Relaxed structures: In0.25Ga0.75As/In0.75Al0.25As0.125P0.875 on InP(001)

Each layer is strained to the substrate's lattice, and an alloy is one quasirandom cell.

A superlattice of the two layers (Al6As28Ga17In25P20), relaxed in r2SCAN:
96
Lattice="8.3226 0 0 0 8.3226 0 0 0 34.0368" pbc="T T T"
In 8.234 0.008 0.677
Ga 4.233 4.203 0.696
Ga 8.24 4.16 0.653
Ga 4.259 8.284 0.722
As 2.066 4.167 1.908
As 2.171 8.316 1.989
As 6.247 4.157 2.165
As 6.162 0.005 2.269
In 2.096 2.102 3.507
In 2.082 6.22 3.519
Ga 6.224 2.103 3.594
Ga 6.235 6.221 3.558
As 4.233 2.091 5.032
As 8.248 2.08 5.006
As 4.256 6.228 4.991
As 8.224 6.24 4.987
Ga 4.202 4.178 6.35
Ga 8.274 4.174 6.353
Ga 4.206 8.301 6.357
Ga 8.275 8.307 6.357
As 2.09 4.247 7.628
As 2.08 8.23 7.657
As 6.241 0.001 7.781
As 6.224 4.158 7.754
In 2.102 2.094 9.114
Ga 6.226 2.097 9.127
Ga 2.099 6.219 9.092
Ga 6.229 6.223 9.115
As 8.319 6.148 10.43
As 8.222 2.173 10.522
As 4.173 6.237 10.508
As 4.266 2.08 10.599
Ga 4.205 4.179 11.923
Ga 8.274 4.184 11.914
Ga 4.211 8.3 11.918
In 8.288 8.296 11.921
As 2.076 4.163 13.197
As 2.188 8.32 13.28
As 6.24 4.185 13.368
As 6.15 8.3 13.426
Ga 6.225 2.083 14.744
In 2.096 2.103 14.803
In 2.103 6.219 14.807
Ga 6.216 6.239 14.784
As 4.291 2.088 16.234
As 8.193 2.054 16.202
As 8.203 6.266 16.207
As 4.28 6.232 16.263
In 8.187 4.162 17.742
In 4.243 0.009 17.82
In 4.297 4.149 17.812
In 8.236 8.318 17.835
As 2.063 4.147 19.134
P 2.088 0.005 19.181
P 6.266 4.16 19.419
P 6.228 8.317 19.443
In 2.102 6.255 20.649
In 2.06 2.057 20.678
Al 6.272 2.09 20.668
Al 6.233 6.224 20.685
P 8.21 2.074 22.026
P 8.23 6.248 21.966
As 4.277 2.18 22.106
P 4.261 6.142 22.05
Al 4.206 4.231 23.491
In 8.273 4.188 23.455
In 4.209 8.262 23.484
In 8.264 8.296 23.463
P 2.175 4.176 24.768
P 6.142 4.278 24.906
P 2.07 8.319 24.854
P 6.244 8.214 24.991
In 2.099 2.105 26.282
In 6.223 2.096 26.277
In 2.091 6.227 26.296
Al 6.227 6.235 26.293
P 8.202 6.231 27.625
P 8.309 2.091 27.721
P 4.279 6.262 27.659
P 4.174 2.064 27.754
In 4.257 4.187 29.13
In 8.224 4.193 29.148
In 4.216 8.299 29.209
In 8.268 8.291 29.152
As 2.09 4.196 30.546
P 2.064 8.29 30.574
P 6.227 4.175 30.737
P 6.264 8.311 30.762
In 2.059 2.057 32.014
Al 6.274 2.097 31.97
Al 6.237 6.227 32.021
In 2.102 6.266 32.102
P 8.198 2.178 33.346
As 4.289 2.07 33.423
P 8.192 6.149 33.369
P 4.305 6.254 33.446
